Relaxed structures from a DFT study of these cases:
- the reaction O-H* + MoO2Cl2 → O-MoO2Cl* + HCl at a full inhibitor layer of (dimethylamino)trimethylsilane (bound by SiMe3(NMe2) + H* → SiC3H9* + C2H7N; 3.4 per nm²), less one molecule per cell, on amorphous TiO2 with 4.1 OH per nm²
- MoO2Cl2 adsorbed on a full inhibitor layer of (dimethylamino)trimethylsilane (bound by SiMe3(NMe2) + H* → SiC3H9* + C2H7N; 3.4 per nm²), less one molecule per cell, on amorphous TiO2 with 4.1 OH per nm²
- the reaction O-[C3H9Si]* + MoO2Cl2 → O-MoOCl2(O[C3H9Si])* at a full inhibitor layer of (dimethylamino)trimethylsilane (bound by SiMe3(NMe2) + H* → SiC3H9* + C2H7N; 3.4 per nm²), less one molecule per cell, on amorphous TiO2 with 4.1 OH per nm²
- MoO2Cl2 adsorbed on a full inhibitor layer of (dimethylamino)trimethylsilane (bound by SiMe3(NMe2) + H* → SiC3H9* + C2H7N; 3.4 per nm²) on amorphous TiO2 with 4.1 OH per nm²
- the reaction O-[C3H9Si]* + MoO2Cl2 → O-MoOCl2(O[C3H9Si])* at a full inhibitor layer of (dimethylamino)trimethylsilane (bound by SiMe3(NMe2) + H* → SiC3H9* + C2H7N; 3.4 per nm²) on amorphous TiO2 with 4.1 OH per nm²

They can include metastable forms and reference structures, such as a clean host or a free molecule. Learned potentials proposed many of the starting structures, and made any amorphous part.

A slab (C15Cl2H46MoO77Si5Ti36), relaxed in r2SCAN+rVV10 with the first 47 atoms held:
182
Lattice="13 0 0 -6.5 11.2583 0 0 0 30" pbc="T T F"
O 7.145 3.862 6
O -3.152 5.491 6.403
O 4.19 3.112 6.476
O 3.922 0.177 6.751
Ti 8.773 4.061 6.781
O -2.293 8.465 6.923
O 9.6 2.466 7.042
Ti 5.65 3.967 7.07
Ti -2.344 6.75 7.475
Ti 3.905 1.723 7.724
O 5.365 5.664 7.66
Ti -2.189 10.043 7.885
O -0.652 6.258 7.987
Ti 9.406 1.253 8.396
O 8.118 4.448 8.43
O 4.618 8.38 8.356
O 4.009 11.092 8.418
O 5.609 2.754 8.466
O 7.615 0.843 8.588
O 2.293 1.978 8.579
O -0.467 9.516 8.633
O -3.709 9.711 8.83
Ti 5.281 6.845 9.042
O 4.681 0.531 9.054
O -3.212 6.684 9.059
O 7.301 7.459 9.077
O 1.489 4.777 9.332
O 6.505 10.214 9.357
Ti 4.756 9.804 9.48
Ti 6.247 1.338 9.596
Ti 8.244 5.801 9.605
Ti 0.101 5.889 9.558
Ti -5.105 9.102 9.731
O 9.809 2.031 9.945
O 3.756 6.204 9.909
Ti 1.299 1.832 10.098
Ti 0.307 9.35 10.187
O 2.165 9.78 10.227
O -0.526 1.768 10.281
O 6.402 5.481 10.282
O 0.693 7.411 10.531
Ti 2.87 4.807 10.566
O -1.097 5.112 10.661
O 4.293 3.589 10.766
O 5.373 8.192 10.752
O -0.17 11.157 10.923
O 1.778 0.325 10.963
O 6.79 2.582 11.064
Ti 10.977 1.412 11.205
O 8.902 5.042 11.152
O 1.806 3.085 11.329
O -1.37 8.969 11.259
O 4.438 10.674 11.3
Ti 5.812 4.244 11.44
O -4.34 8.801 11.428
Ti -2.455 4.943 11.836
Ti 2.683 10.116 11.956
O 8.868 0.712 12.062
O 10.753 3.068 12.102
O 1.924 5.503 12.102
Ti 1.484 7.289 12.312
Ti 5.072 7.475 12.335
Ti -2.771 8.589 12.338
O 4.658 5.572 12.446
O 3.113 8.067 12.361
O 0.937 9.356 12.442
O -2.432 6.759 12.549
Ti 7.571 1.831 12.634
Ti 2.132 0.025 12.699
Ti -0.698 10.48 12.655
O -2.667 10.668 12.718
O 6.828 6.982 12.907
O 11.801 1.172 13.124
Ti 1.779 3.364 13.183
O 6.277 3.881 13.325
O 6.413 0.712 13.495
O 2.033 1.605 13.537
O -5.7 10.269 13.466
O 5.363 8.825 13.594
O 8.538 2.773 13.831
O -2.287 4.72 13.797
Ti -1.551 2.972 13.918
O 0.176 3.634 13.94
O 0.532 6.963 13.939
O -1.249 9.132 13.92
O 3.418 10.414 13.943
Ti 5.349 10.743 13.874
Ti 7.312 8.331 13.961
H 0.239 6.046 14.062
O -3.807 8.157 14.065
O 3.21 3.947 14.174
Ti 4.758 4.803 14.202
Ti -2.979 6.411 14.423
Ti 7.64 3.959 14.943
O 8.46 5.545 14.984
O 4.501 6.415 15.01
Ti -0.521 8.335 15.341
H 2.374 0.344 15.404
O 10.885 2.463 15.544
O -1.655 6.802 15.516
O 1.213 9.049 15.482
H 4.874 1.164 15.612
Ti 2.722 9.967 15.604
O 5.737 11.077 15.564
O 5.82 4.09 15.746
O 6.819 8.045 15.701
H -4.232 9.922 15.995
Ti 5.157 7.582 16.226
C -4.424 10.968 16.238
H 6.466 1.016 16.365
H 0.556 2.558 16.424
O 3.959 8.908 16.428
O 8.995 0.28 16.475
C 5.44 1.349 16.529
H 2.866 3.112 16.536
O 8.204 3.126 16.46
Ti 9.572 1.982 16.732
Si 0.347 0.106 16.798
O -1.19 9.11 16.83
Si 5.295 3.126 17.043
H -3.758 11.227 17.062
H 5.008 0.707 17.301
C 0.333 1.904 17.269
C 3.505 3.532 17.312
H 3.339 4.609 17.351
H 2.616 6.742 17.382
H 1.131 5.794 17.457
H -0.604 2.227 17.718
O 5.286 6.737 17.861
H 1.141 7.506 17.923
H 1.127 2.035 18.011
C 1.706 6.575 17.962
H 6.596 9.267 18.072
C 6.342 10.315 18.241
H 3.198 3.118 18.276
O 10.112 2.125 18.43
H 5.272 10.39 18.444
H 6.823 4.46 18.471
Si -1.327 9.092 18.479
C 6.258 3.532 18.587
H -2.516 6.964 18.622
H -0.793 6.634 18.698
H -3.749 9.617 18.711
H 6.995 2.759 18.813
H 1.132 9.482 18.84
H 0.213 10.973 18.757
C -1.568 7.323 19.032
H -2.784 11.087 18.97
C -2.819 10.007 19.127
C 0.193 9.95 19.143
H -6.119 10.624 19.141
H 5.59 3.618 19.448
Cl 7.686 6.979 19.425
H 1.345 3.752 19.496
Si 2.097 6.094 19.734
Mo 5.357 6.718 19.716
O 3.755 5.792 19.768
H -2.405 4.69 20.012
Si 10.144 2.26 20.088
H -1.647 7.26 20.121
H -0.368 2.142 20.193
H 8.873 4.382 20.202
C 1.225 4.539 20.241
O 4.923 8.248 20.203
H -2.855 9.838 20.208
H 0.184 10.01 20.233
H 0.154 4.731 20.348
H 8.934 0.139 20.465
H 7.81 1.498 20.546
C 9.866 4.048 20.511
H 11.894 0.581 20.573
C 11.797 1.66 20.704
H 2.316 8.368 20.726
C 8.817 1.169 20.808
C 1.791 7.444 20.97
H 0.724 7.67 21.029
H 1.594 4.168 21.2
H 9.949 4.218 21.588
Cl 5.954 5.604 21.671
H 11.894 1.874 21.772
H 8.889 1.166 21.899
H 2.123 7.119 21.959

A slab (C12Cl2H38MoO77Si4Ti36), relaxed in r2SCAN+rVV10 with the first 47 atoms held:
170
Lattice="13 0 0 -6.5 11.2583 0 0 0 30" pbc="T T F"
O 7.145 3.862 6
O -3.152 5.491 6.403
O 4.19 3.112 6.476
O 3.922 0.177 6.751
Ti 8.773 4.061 6.781
O -2.293 8.465 6.923
O 9.6 2.466 7.042
Ti 5.65 3.967 7.07
Ti -2.344 6.75 7.475
Ti 3.905 1.723 7.724
O 5.365 5.664 7.66
Ti -2.189 10.043 7.885
O -0.652 6.258 7.987
Ti 9.406 1.253 8.396
O 8.118 4.448 8.43
O 4.618 8.38 8.356
O 4.009 11.092 8.418
O 5.609 2.754 8.466
O 7.615 0.843 8.588
O 2.293 1.978 8.579
O -0.467 9.516 8.633
O -3.709 9.711 8.83
Ti 5.281 6.845 9.042
O 4.681 0.531 9.054
O -3.212 6.684 9.059
O 7.301 7.459 9.077
O 1.489 4.777 9.332
O 6.505 10.214 9.357
Ti 4.756 9.804 9.48
Ti 6.247 1.338 9.596
Ti 8.244 5.801 9.605
Ti 0.101 5.889 9.558
Ti -5.105 9.102 9.731
O 9.809 2.031 9.945
O 3.756 6.204 9.909
Ti 1.299 1.832 10.098
Ti 0.307 9.35 10.187
O 2.165 9.78 10.227
O -0.526 1.768 10.281
O 6.402 5.481 10.282
O 0.693 7.411 10.531
Ti 2.87 4.807 10.566
O -1.097 5.112 10.661
O 4.293 3.589 10.766
O 5.373 8.192 10.752
O -0.17 11.157 10.923
O 1.778 0.325 10.963
O 6.787 2.585 11.066
Ti 10.977 1.413 11.202
O 8.898 5.04 11.152
O 1.808 3.077 11.342
O -1.374 8.971 11.27
O 4.432 10.683 11.283
Ti 5.807 4.249 11.442
O -4.342 8.798 11.426
Ti -2.458 4.945 11.835
Ti 2.688 10.125 11.955
O 8.865 0.717 12.064
O 10.743 3.066 12.102
O 1.927 5.513 12.088
Ti 1.492 7.29 12.305
Ti 5.072 7.483 12.336
Ti -2.782 8.593 12.345
O 4.656 5.575 12.446
O 3.12 8.073 12.369
O 0.939 9.356 12.439
O -2.444 6.763 12.549
Ti 7.563 1.834 12.636
Ti 2.135 0.034 12.71
Ti -0.696 10.472 12.657
O -2.671 10.664 12.729
O 6.82 6.974 12.935
O 11.829 1.178 13.118
Ti 1.776 3.34 13.194
O 6.269 3.885 13.327
O 6.404 0.716 13.488
O 5.391 8.866 13.546
O -5.66 10.275 13.519
O 2.042 1.594 13.591
O -2.302 4.72 13.791
O 8.52 2.769 13.85
Ti -1.553 2.977 13.912
O 0.169 3.648 13.929
O 0.524 6.92 13.92
O -1.237 9.142 13.94
O 3.449 10.447 13.927
Ti 5.385 10.768 13.899
H 0.217 6.003 14.016
Ti 7.286 8.318 13.997
O -3.828 8.156 14.075
O 3.192 3.97 14.168
Ti 4.751 4.8 14.205
Ti -2.996 6.411 14.42
Ti 7.618 3.955 14.954
O 8.442 5.542 15.006
O 4.515 6.422 15.007
Ti -0.447 8.286 15.295
O 1.309 8.994 15.387
O 10.867 2.472 15.53
O -1.666 6.805 15.492
H 5.067 0.959 15.637
Ti 2.755 9.988 15.576
O 5.767 11.116 15.587
H 2.451 0.167 15.669
O 5.776 4.032 15.748
O 6.732 8.003 15.724
Ti 5.089 7.538 16.301
H -4.38 9.789 16.273
H 6.653 0.949 16.413
H 0.598 2.561 16.415
H 2.949 2.58 16.365
O 4.073 8.995 16.364
O 8.997 0.294 16.462
C 5.608 1.223 16.549
O 8.185 3.145 16.481
C -4.477 10.853 16.495
Ti 9.559 2.002 16.726
Si 0.288 0.145 16.895
O -0.958 9.013 16.857
Si 5.282 2.992 17.008
C 3.441 3.117 17.175
H 3.042 4.13 17.209
H 5.203 0.587 17.343
C 0.3 1.96 17.275
H -3.855 11.055 17.372
H -0.665 2.317 17.624
Cl 3.105 6.61 17.934
O 5.793 6.885 18.027
H 1.025 2.138 18.072
H 3.168 2.627 18.115
H 6.742 6.969 18.182
H 6.279 9.385 18.247
H 0.093 6.479 18.347
O 10.118 2.192 18.409
H 6.755 4.387 18.443
C 6.132 10.46 18.362
H -1.666 6.508 18.465
Si -0.769 8.808 18.491
H 1.689 9.109 18.528
H 5.069 10.644 18.532
C 6.129 3.508 18.592
H 0.862 10.661 18.694
C -0.75 6.974 18.837
H 6.785 2.711 18.947
H -3.162 9.183 19.017
C 0.836 9.61 18.994
H -2.243 10.682 19.212
H 6.678 10.76 19.261
H 5.403 3.721 19.381
C -2.214 9.601 19.366
Mo 4.609 6.846 19.803
H 9.92 4.904 19.855
H -0.67 6.773 19.908
Si 10.215 2.458 20.05
H -0.453 3.298 20.044
H 0.987 9.562 20.075
H 8.373 4.124 20.203
H -0.487 1.549 20.293
C 9.439 4.108 20.429
O 3.915 8.238 20.437
H -2.148 9.424 20.442
C -0.989 2.486 20.539
H 9.735 0.095 20.626
H 8.256 1.058 20.63
O 3.985 5.535 20.651
Cl 6.743 6.944 20.699
C 9.316 1.067 20.898
H 9.556 4.35 21.489
H -0.9 2.638 21.618
H 9.381 1.167 21.984

A slab (C12Cl2H38MoO77Si4Ti36), relaxed in r2SCAN+rVV10 with the first 47 atoms held:
170
Lattice="13 0 0 -6.5 11.2583 0 0 0 30" pbc="T T F"
O 7.145 3.862 6
O -3.152 5.491 6.403
O 4.19 3.112 6.476
O 3.922 0.177 6.751
Ti 8.773 4.061 6.781
O -2.293 8.465 6.923
O 9.6 2.466 7.042
Ti 5.65 3.967 7.07
Ti -2.344 6.75 7.475
Ti 3.905 1.723 7.724
O 5.365 5.664 7.66
Ti -2.189 10.043 7.885
O -0.652 6.258 7.987
Ti 9.406 1.253 8.396
O 8.118 4.448 8.43
O 4.618 8.38 8.356
O 4.009 11.092 8.418
O 5.609 2.754 8.466
O 7.615 0.843 8.588
O 2.293 1.978 8.579
O -0.467 9.516 8.633
O -3.709 9.711 8.83
Ti 5.281 6.845 9.042
O 4.681 0.531 9.054
O -3.212 6.684 9.059
O 7.301 7.459 9.077
O 1.489 4.777 9.332
O 6.505 10.214 9.357
Ti 4.756 9.804 9.48
Ti 6.247 1.338 9.596
Ti 8.244 5.801 9.605
Ti 0.101 5.889 9.558
Ti -5.105 9.102 9.731
O 9.809 2.031 9.945
O 3.756 6.204 9.909
Ti 1.299 1.832 10.098
Ti 0.307 9.35 10.187
O 2.165 9.78 10.227
O -0.526 1.768 10.281
O 6.402 5.481 10.282
O 0.693 7.411 10.531
Ti 2.87 4.807 10.566
O -1.097 5.112 10.661
O 4.293 3.589 10.766
O 5.373 8.192 10.752
O -0.17 11.157 10.923
O 1.778 0.325 10.963
O 6.79 2.578 11.067
O 8.895 5.029 11.146
Ti 10.974 1.401 11.205
O -1.37 8.967 11.238
O 1.808 3.073 11.345
O 4.441 10.663 11.302
Ti 5.815 4.24 11.429
O -4.328 8.859 11.437
Ti -2.458 4.928 11.826
Ti 2.677 10.124 11.952
O 8.871 0.728 12.052
O 10.75 3.052 12.098
O 1.942 5.533 12.08
Ti 1.498 7.294 12.307
Ti -2.746 8.589 12.332
O 4.671 5.601 12.414
Ti 5.062 7.483 12.354
O 3.126 8.102 12.362
O 0.936 9.364 12.436
O -2.448 6.754 12.52
Ti 7.573 1.835 12.643
Ti -0.692 10.488 12.658
O -2.661 10.678 12.712
Ti -4.389 11.197 12.674
O 6.834 7.034 12.871
O 11.801 1.152 13.125
Ti 1.775 3.247 13.198
O 6.265 3.905 13.314
O -5.761 10.197 13.438
O 6.422 0.708 13.509
O 1.976 1.495 13.562
O 8.513 2.783 13.849
O -2.284 4.711 13.775
O 5.3 8.735 13.826
Ti -1.546 2.96 13.91
O 0.182 3.611 13.937
O 0.541 6.957 13.922
O -1.259 9.111 13.882
O 3.408 10.471 13.932
Ti 5.344 10.742 13.921
Ti 7.342 8.31 14.001
O 3.237 3.857 14.105
H 0.285 6.032 14.063
O -3.789 8.165 14.072
Ti 4.727 4.803 14.178
Ti -2.963 6.403 14.396
Ti 7.613 4.005 14.933
O 8.449 5.582 14.942
O 4.341 6.431 14.897
Ti -0.512 8.321 15.314
O 1.183 9.096 15.432
O 10.868 2.481 15.53
O -1.637 6.764 15.483
H 2.49 0.364 15.618
Ti 2.648 10.08 15.582
O 5.804 11.155 15.563
O 5.795 4.191 15.728
O 6.842 7.974 15.732
H 4.841 1.269 15.772
Ti 5.052 7.751 15.903
H -4.31 9.927 16.058
O 3.983 9.122 16.345
H 0.602 2.634 16.386
C -4.419 10.962 16.385
O 8.91 0.386 16.456
H 6.431 1.196 16.54
H 2.846 3.142 16.528
O 8.185 3.237 16.471
C 5.397 1.517 16.681
Ti 9.536 2.068 16.723
O -1.228 9.024 16.801
Si 0.349 0.206 16.854
Si 5.226 3.322 17.091
H 3.188 4.785 17.074
C 0.351 2.016 17.25
C 3.422 3.732 17.241
H -3.783 11.077 17.269
H 4.981 0.908 17.489
H -3.638 7.133 17.508
H -0.603 2.356 17.647
O 5.221 6.888 17.665
O 2.747 7.071 17.811
H 1.112 2.19 18.015
H -0.773 6.185 18.107
H 6.1 6.941 18.072
H -4.18 8.72 18.065
H 6.316 9.408 18.127
H 3.076 3.487 18.248
C -3.481 7.906 18.265
Si -1.702 8.475 18.303
C 6.225 10.481 18.296
O 10.121 2.235 18.395
H 6.765 4.733 18.436
H 5.177 10.7 18.519
C 6.2 3.814 18.601
H 0.46 7.323 18.662
C -0.593 7.047 18.756
H 6.924 3.039 18.854
Mo 3.746 7.022 19.191
H -3.746 7.475 19.235
H 6.813 10.707 19.189
H -2.137 10.727 19.258
H 5.541 3.97 19.458
C -1.487 9.883 19.503
H -0.454 10.239 19.505
H -2.658 4.997 19.579
H -0.757 6.732 19.789
O 3.486 5.506 19.852
Si 10.174 2.581 20.026
H 8.678 4.566 19.991
H -0.378 2.951 20.144
C 9.725 4.375 20.231
Cl 5.805 7.62 20.297
H 12.225 1.251 20.432
H 7.954 1.581 20.508
Cl 2.609 8.524 20.486
H -1.732 9.564 20.519
C -1.091 2.278 20.624
H 9.248 0.397 20.718
C 8.973 1.443 20.876
H 9.897 4.704 21.259
H -1.032 2.448 21.702
H 8.961 1.624 21.954

A slab (C12Cl2H38MoO77Si4Ti36), relaxed in r2SCAN+rVV10 with the first 47 atoms held:
170
Lattice="13 0 0 -6.5 11.2583 0 0 0 30" pbc="T T F"
O 7.145 3.862 6
O -3.152 5.491 6.403
O 4.19 3.112 6.476
O 3.922 0.177 6.751
Ti 8.773 4.061 6.781
O -2.293 8.465 6.923
O 9.6 2.466 7.042
Ti 5.65 3.967 7.07
Ti -2.344 6.75 7.475
Ti 3.905 1.723 7.724
O 5.365 5.664 7.66
Ti -2.189 10.043 7.885
O -0.652 6.258 7.987
Ti 9.406 1.253 8.396
O 8.118 4.448 8.43
O 4.618 8.38 8.356
O 4.009 11.092 8.418
O 5.609 2.754 8.466
O 7.615 0.843 8.588
O 2.293 1.978 8.579
O -0.467 9.516 8.633
O -3.709 9.711 8.83
Ti 5.281 6.845 9.042
O 4.681 0.531 9.054
O -3.212 6.684 9.059
O 7.301 7.459 9.077
O 1.489 4.777 9.332
O 6.505 10.214 9.357
Ti 4.756 9.804 9.48
Ti 6.247 1.338 9.596
Ti 8.244 5.801 9.605
Ti 0.101 5.889 9.558
Ti -5.105 9.102 9.731
O 9.809 2.031 9.945
O 3.756 6.204 9.909
Ti 1.299 1.832 10.098
Ti 0.307 9.35 10.187
O 2.165 9.78 10.227
O -0.526 1.768 10.281
O 6.402 5.481 10.282
O 0.693 7.411 10.531
Ti 2.87 4.807 10.566
O -1.097 5.112 10.661
O 4.293 3.589 10.766
O 5.373 8.192 10.752
O -0.17 11.157 10.923
O 1.778 0.325 10.963
O 6.785 2.584 11.068
Ti 10.977 1.41 11.2
O 8.895 5.036 11.15
O 1.808 3.081 11.337
O -1.375 8.972 11.268
O 4.431 10.68 11.283
Ti 5.807 4.25 11.445
O -4.344 8.799 11.429
Ti -2.461 4.941 11.83
Ti 2.689 10.123 11.955
O 8.865 0.715 12.065
O 10.747 3.063 12.098
O 1.929 5.509 12.094
Ti 1.494 7.292 12.306
Ti 5.079 7.484 12.338
Ti -2.782 8.592 12.344
O 3.122 8.072 12.37
O 0.941 9.354 12.441
O 4.659 5.576 12.456
O -2.449 6.76 12.543
Ti 7.563 1.831 12.637
Ti 2.137 0.039 12.71
Ti -0.697 10.471 12.658
O -2.67 10.664 12.732
O 6.824 6.978 12.935
O 11.823 1.174 13.119
Ti 1.783 3.361 13.19
O 6.276 3.887 13.329
O 6.406 0.712 13.489
O 5.393 8.872 13.539
O -5.66 10.286 13.522
O 2.05 1.61 13.572
O -2.31 4.713 13.783
O 8.522 2.761 13.855
Ti -1.546 2.978 13.906
O 0.173 3.652 13.925
O 0.545 6.939 13.932
O -1.234 9.132 13.933
O 3.44 10.443 13.939
Ti 5.38 10.769 13.907
H 0.247 6.022 14.041
Ti 7.291 8.328 13.992
O -3.82 8.156 14.08
O 3.196 3.979 14.18
Ti 4.761 4.801 14.216
Ti -2.993 6.406 14.414
Ti 7.626 3.95 14.957
O 8.447 5.54 15.006
O 4.553 6.419 15.034
Ti -0.468 8.295 15.314
O 10.879 2.477 15.528
O -1.642 6.771 15.474
O 1.261 9.028 15.461
H 2.466 0.395 15.643
Ti 2.749 9.986 15.592
O 5.776 11.136 15.59
H 5.041 0.95 15.659
O 6.745 8.031 15.718
O 5.787 4.016 15.751
H -4.317 9.948 16.026
Ti 5.115 7.544 16.329
H 6.659 0.962 16.365
H 0.574 2.617 16.44
H 2.943 2.626 16.394
O 4.083 8.993 16.351
C -4.434 10.968 16.392
O 9.019 0.288 16.477
C 5.616 1.217 16.549
O 8.203 3.146 16.485
Ti 9.576 2.003 16.724
O -1.141 8.965 16.848
Si 0.326 0.182 16.869
Si 5.297 2.984 17.021
C 3.46 3.129 17.212
C 0.301 1.988 17.289
H 3.077 4.145 17.288
H -3.799 11.065 17.278
H 5.264 0.569 17.358
H -3.445 6.771 17.558
H -4.128 8.408 17.569
H -0.665 2.314 17.662
Cl 3.215 6.619 17.958
O 5.904 6.936 18.046
H 1.036 2.16 18.079
H 3.198 2.612 18.14
C -3.463 7.721 18.099
H 6.86 7.043 18.158
H 6.431 9.386 18.203
H -0.565 6.248 18.275
Si -1.739 8.43 18.298
C 6.252 10.453 18.339
O 10.149 2.192 18.402
H 6.694 4.445 18.456
H 5.189 10.601 18.546
C 6.16 3.503 18.593
H 6.902 2.76 18.891
C -0.597 7.108 18.95
H -3.881 7.534 19.093
H 0.423 7.486 19.064
H -2.491 10.648 19.151
H -6.185 10.76 19.225
H 5.448 3.621 19.413
C -1.781 9.881 19.469
H -0.795 10.346 19.544
H -2.779 4.97 19.674
Mo 4.737 6.837 19.828
H 8.568 4.406 19.937
H -0.925 6.75 19.929
Si 10.191 2.531 20.03
H -0.394 3.09 20.138
C 9.604 4.282 20.257
H -0.657 1.365 20.43
H 8.057 1.373 20.539
O 4.061 8.236 20.462
H -2.074 9.557 20.471
C -1.052 2.365 20.622
H 9.433 0.276 20.699
O 4.069 5.531 20.65
Cl 6.849 6.872 20.76
C 9.091 1.297 20.885
H 9.664 4.587 21.305
H -1.003 2.539 21.7
H 9.089 1.455 21.966

A slab (C12H38O75Si4Ti36), relaxed in r2SCAN+rVV10 with the first 47 atoms held:
165
Lattice="13 0 0 -6.5 11.2583 0 0 0 30" pbc="T T F"
O 7.145 3.862 6
O -3.152 5.491 6.403
O 4.19 3.112 6.476
O 3.922 0.177 6.751
Ti 8.773 4.061 6.781
O -2.293 8.465 6.923
O 9.6 2.466 7.042
Ti 5.65 3.967 7.07
Ti -2.344 6.75 7.475
Ti 3.905 1.723 7.724
O 5.365 5.664 7.66
Ti -2.189 10.043 7.885
O -0.652 6.258 7.987
Ti 9.406 1.253 8.396
O 8.118 4.448 8.43
O 4.618 8.38 8.356
O 4.009 11.092 8.418
O 5.609 2.754 8.466
O 7.615 0.843 8.588
O 2.293 1.978 8.579
O -0.467 9.516 8.633
O -3.709 9.711 8.83
Ti 5.281 6.845 9.042
O 4.681 0.531 9.054
O -3.212 6.684 9.059
O 7.301 7.459 9.077
O 1.489 4.777 9.332
O 6.505 10.214 9.357
Ti 4.756 9.804 9.48
Ti 6.247 1.338 9.596
Ti 8.244 5.801 9.605
Ti 0.101 5.889 9.558
Ti -5.105 9.102 9.731
O 9.809 2.031 9.945
O 3.756 6.204 9.909
Ti 1.299 1.832 10.098
Ti 0.307 9.35 10.187
O 2.165 9.78 10.227
O -0.526 1.768 10.281
O 6.402 5.481 10.282
O 0.693 7.411 10.531
Ti 2.87 4.807 10.566
O -1.097 5.112 10.661
O 4.293 3.589 10.766
O 5.373 8.192 10.752
O -0.17 11.157 10.923
O 1.778 0.325 10.963
O 6.782 2.58 11.075
O 8.895 5.035 11.149
Ti 10.978 1.406 11.2
O -1.376 8.97 11.247
O 1.809 3.08 11.338
O 4.433 10.675 11.291
Ti 5.805 4.25 11.445
O -4.35 8.799 11.432
Ti -2.46 4.937 11.828
Ti 2.685 10.112 11.956
O 8.87 0.709 12.068
O 10.75 3.06 12.098
O 1.919 5.509 12.093
Ti 1.487 7.29 12.307
Ti 5.071 7.482 12.339
Ti -2.77 8.589 12.33
O 4.64 5.578 12.418
O 3.114 8.077 12.363
O 0.935 9.356 12.437
O -2.439 6.756 12.532
Ti 7.567 1.82 12.635
Ti 2.139 0.041 12.705
Ti -0.7 10.484 12.654
O -2.665 10.672 12.712
O 6.817 6.977 12.915
O 11.82 1.171 13.121
Ti 1.783 3.357 13.194
O 6.248 3.908 13.343
O 6.41 0.706 13.51
O -5.673 10.289 13.497
O 2.054 1.606 13.576
O 5.382 8.861 13.564
O 8.507 2.793 13.822
O -2.297 4.714 13.781
Ti -1.548 2.972 13.903
O 0.173 3.639 13.933
O 0.535 6.946 13.932
O -1.255 9.12 13.898
Ti 5.361 10.757 13.898
H 0.234 6.029 14.044
Ti 7.318 8.341 13.951
O 3.432 10.436 13.956
O -3.803 8.153 14.061
O 3.184 3.983 14.19
Ti 4.73 4.856 14.195
Ti -2.983 6.406 14.407
Ti 7.601 3.979 14.933
O 4.483 6.492 14.927
O 8.463 5.542 15
Ti -0.498 8.313 15.298
O 1.21 9.06 15.445
O 10.858 2.458 15.518
O -1.645 6.773 15.483
H 2.489 0.29 15.636
Ti 2.715 9.988 15.61
O 5.762 11.076 15.593
O 6.822 8.067 15.682
H 4.717 1.367 15.835
O 5.793 4.205 15.767
H -4.294 9.838 16.016
Ti 5.146 7.62 16.205
H 0.678 2.482 16.326
O 8.154 3.123 16.447
O 3.936 8.942 16.439
C -4.42 10.858 16.375
O 8.988 0.297 16.505
H 6.284 1.201 16.629
Ti 9.546 2.009 16.711
H 2.785 3.637 16.662
Si 0.347 0.093 16.846
C 5.268 1.581 16.756
O -1.19 9.019 16.812
Si 5.218 3.397 17.146
C 0.404 1.912 17.217
H -3.796 10.958 17.269
C 3.47 3.954 17.448
H 4.8 1.001 17.556
H -0.535 2.309 17.599
H 3.412 5.038 17.556
H -3.387 6.791 17.634
O 5.314 6.772 17.793
H -4.115 8.394 17.765
H 1.178 2.084 17.97
H 6.116 6.321 18.077
H -0.46 6.313 18.174
C -3.386 7.717 18.214
H 6.336 9.317 18.209
H 7.155 4.416 18.331
Si -1.676 8.467 18.294
C 6.249 10.399 18.331
O 10.147 2.253 18.383
H 3.125 3.515 18.389
C 6.267 3.854 18.629
H 5.205 10.629 18.557
C -0.449 7.171 18.852
H 0.568 7.571 18.875
H 6.633 2.954 19.13
H -3.73 7.475 19.225
H -2.456 10.63 19.242
H -6.146 10.673 19.2
H 5.694 4.437 19.353
H -0.709 10.445 19.424
C -1.663 9.915 19.473
H -2.678 5.026 19.637
H -0.683 6.803 19.854
Si 10.272 2.587 19.998
H -0.303 3.098 20.028
H 8.693 4.506 20.081
H -0.582 1.374 20.287
C 9.754 4.354 20.285
C -0.952 2.373 20.522
H -1.811 9.58 20.502
H 8.134 1.485 20.592
H 9.486 0.36 20.733
C 9.173 1.392 20.913
H 9.943 4.651 21.32
H -0.858 2.521 21.601
H 9.205 1.567 21.991
